Relaxed crystal structures

K2Zn3SnP4 (Cm), relaxed in HSE06:
{"group": "Cm", "cell": {"a": 17.653, "b": 4.071, "c": 7.047, "beta": 113.31}, "sites": [["K", "2a", 0, 0, 0], ["K", "2a", 0.4932, 0, 0.4994], ["Zn", "2a", 0.1627, 0, 0.821], ["Zn", "2a", 0.2924, 0, 0.6165], ["Zn", "2a", 0.6697, 0, 0.3536], ["Sn", "2a", 0.8037, 0, 0.1469], ["P", "2a", 0.1369, 0, 0.4714], ["P", "2a", 0.3534, 0, 0.0071], ["P", "2a", 0.6475, 0, 0.9857], ["P", "2a", 0.8486, 0, 0.5309]]}

ScCuZnP2 (P3m1), relaxed in HSE06:
{"group": "P3m1", "cell": {"a": 3.873, "c": 6.331}, "sites": [["Sc", "1a", 0, 0, 0], ["Zn", "1b", "1/3", "2/3", 0.6049], ["Cu", "1c", "2/3", "1/3", 0.3454], ["P", "1b", "1/3", "2/3", 0.222], ["P", "1c", "2/3", "1/3", 0.7445]]}

LiZnInP2 (P-4m2), relaxed in HSE06:
{"group": "P-4m2", "cell": {"a": 4.065, "c": 5.944}, "sites": [["In", "1a", 0, 0, 0], ["Zn", "1c", 0.5, 0.5, 0.5], ["Li", "1d", 0, 0, 0.5], ["P", "2g", 0, 0.5, 0.2657]]}

LiZnInP2 (P-4m2), relaxed in HSE06:
{"group": "P-4m2", "cell": {"a": 4.094, "c": 11.757}, "sites": [["In", "2g", 0, 0.5, 0.1275], ["Zn", "2g", 0, 0.5, 0.6266], ["Li", "2g", 0, 0.5, 0.3861], ["P", "1a", 0, 0, 0], ["P", "2f", 0.5, 0.5, 0.2607], ["P", "1d", 0, 0, 0.5]]}

LiZnAlSb2 (P-4m2), relaxed in HSE06:
{"group": "P-4m2", "cell": {"a": 4.392, "c": 6.332}, "sites": [["Al", "1a", 0, 0, 0], ["Zn", "1c", 0.5, 0.5, 0.5], ["Li", "1d", 0, 0, 0.5], ["Sb", "2g", 0, 0.5, 0.2436]]}

Li2Zn2Ga2AsP3 (P-4m2), relaxed in HSE06:
{"group": "P-4m2", "cell": {"a": 3.996, "c": 11.33}, "sites": [["Ga", "2g", 0, 0.5, 0.1249], ["Zn", "2g", 0, 0.5, 0.633], ["Li", "2g", 0, 0.5, 0.381], ["As", "1a", 0, 0, 0], ["P", "2f", 0.5, 0.5, 0.2459], ["P", "1d", 0, 0, 0.5]]}

Li2Zn2InGaP4 (Pmm2), relaxed in HSE06:
{"group": "Pmm2", "cell": {"a": 4.023, "b": 4.028, "c": 11.486}, "sites": [["P", "1a", 0, 0, 0], ["In", "1b", 0, 0.5, 0.1335], ["P", "1d", 0.5, 0.5, 0.2714], ["Zn", "1c", 0.5, 0, 0.3886], ["Li", "1b", 0, 0.5, 0.4004], ["P", "1a", 0, 0, 0.5189], ["Zn", "1b", 0, 0.5, 0.6496], ["Li", "1c", 0.5, 0, 0.6354], ["P", "1d", 0.5, 0.5, 0.7682], ["Ga", "1c", 0.5, 0, 0.8871]]}

LiLuZnP2 (P3m1), relaxed in HSE06:
{"group": "P3m1", "cell": {"a": 3.991, "c": 6.511}, "sites": [["Lu", "1a", 0, 0, 0], ["Zn", "1b", "1/3", "2/3", 0.6053], ["Li", "1c", "2/3", "1/3", 0.3564], ["P", "1b", "1/3", "2/3", 0.232], ["P", "1c", "2/3", "1/3", 0.7429]]}

Li2Zn2InGaP4 (Pmm2), relaxed in r2SCAN:
{"group": "Pmm2", "cell": {"a": 4.009, "b": 4.013, "c": 11.479}, "sites": [["P", "1a", 0, 0, 0], ["In", "1b", 0, 0.5, 0.1344], ["P", "1d", 0.5, 0.5, 0.2734], ["Zn", "1c", 0.5, 0, 0.3902], ["Li", "1b", 0, 0.5, 0.4012], ["P", "1a", 0, 0, 0.5198], ["Zn", "1b", 0, 0.5, 0.6498], ["Li", "1c", 0.5, 0, 0.6365], ["P", "1d", 0.5, 0.5, 0.768], ["Ga", "1c", 0.5, 0, 0.8871]]}

Li2Zn2InGaP4 (P-4m2), relaxed in HSE06:
{"group": "P-4m2", "cell": {"a": 4.031, "c": 22.88}, "sites": [["P", "1a", 0, 0, 0], ["Ga", "2g", 0, 0.5, 0.0575], ["P", "2f", 0.5, 0.5, 0.1144], ["In", "2g", 0, 0.5, 0.8186], ["P", "2e", 0, 0, 0.2505], ["Zn", "2g", 0, 0.5, 0.3097], ["Li", "2g", 0, 0.5, 0.6855], ["P", "2f", 0.5, 0.5, 0.3744], ["Zn", "2g", 0, 0.5, 0.5624], ["Li", "2g", 0, 0.5, 0.4367], ["P", "1d", 0, 0, 0.5]]}

Li2Zn2InGaP4 (P3m1), relaxed in HSE06:
{"group": "P3m1", "cell": {"a": 4.006, "c": 13.143}, "sites": [["Li", "1a", 0, 0, 0.01], ["P", "1b", "1/3", "2/3", 0.1433], ["Zn", "1c", "2/3", "1/3", 0.1059], ["In", "1b", "1/3", "2/3", 0.3348], ["P", "1c", "2/3", "1/3", 0.4203], ["Li", "1a", 0, 0, 0.5202], ["P", "1b", "1/3", "2/3", 0.6573], ["Zn", "1c", "2/3", "1/3", 0.6215], ["Ga", "1b", "1/3", "2/3", 0.8355], ["P", "1c", "2/3", "1/3", 0.9043]]}

Li2Zn2InGaP4 (P-4m2), relaxed in HSE06:
{"group": "P-4m2", "cell": {"a": 4.034, "c": 45.699}, "sites": [["P", "1a", 0, 0, 0], ["Ga", "2g", 0, 0.5, 0.0287], ["P", "2f", 0.5, 0.5, 0.0574], ["Ga", "2g", 0, 0.5, 0.9138], ["P", "2e", 0, 0, 0.1146], ["In", "2g", 0, 0.5, 0.1483], ["P", "2f", 0.5, 0.5, 0.1816], ["In", "2g", 0, 0.5, 0.7851], ["P", "2e", 0, 0, 0.2495], ["Zn", "2g", 0, 0.5, 0.2791], ["Li", "2g", 0, 0.5, 0.7184], ["P", "2f", 0.5, 0.5, 0.3116], ["Zn", "2g", 0, 0.5, 0.6568], ["Li", "2g", 0, 0.5, 0.3427], ["P", "2e", 0, 0, 0.3744], ["Zn", "2g", 0, 0.5, 0.4058], ["Li", "2g", 0, 0.5, 0.5942], ["P", "2f", 0.5, 0.5, 0.4372], ["Zn", "2g", 0, 0.5, 0.5314], ["Li", "2g", 0, 0.5, 0.4686], ["P", "1d", 0, 0, 0.5]]}
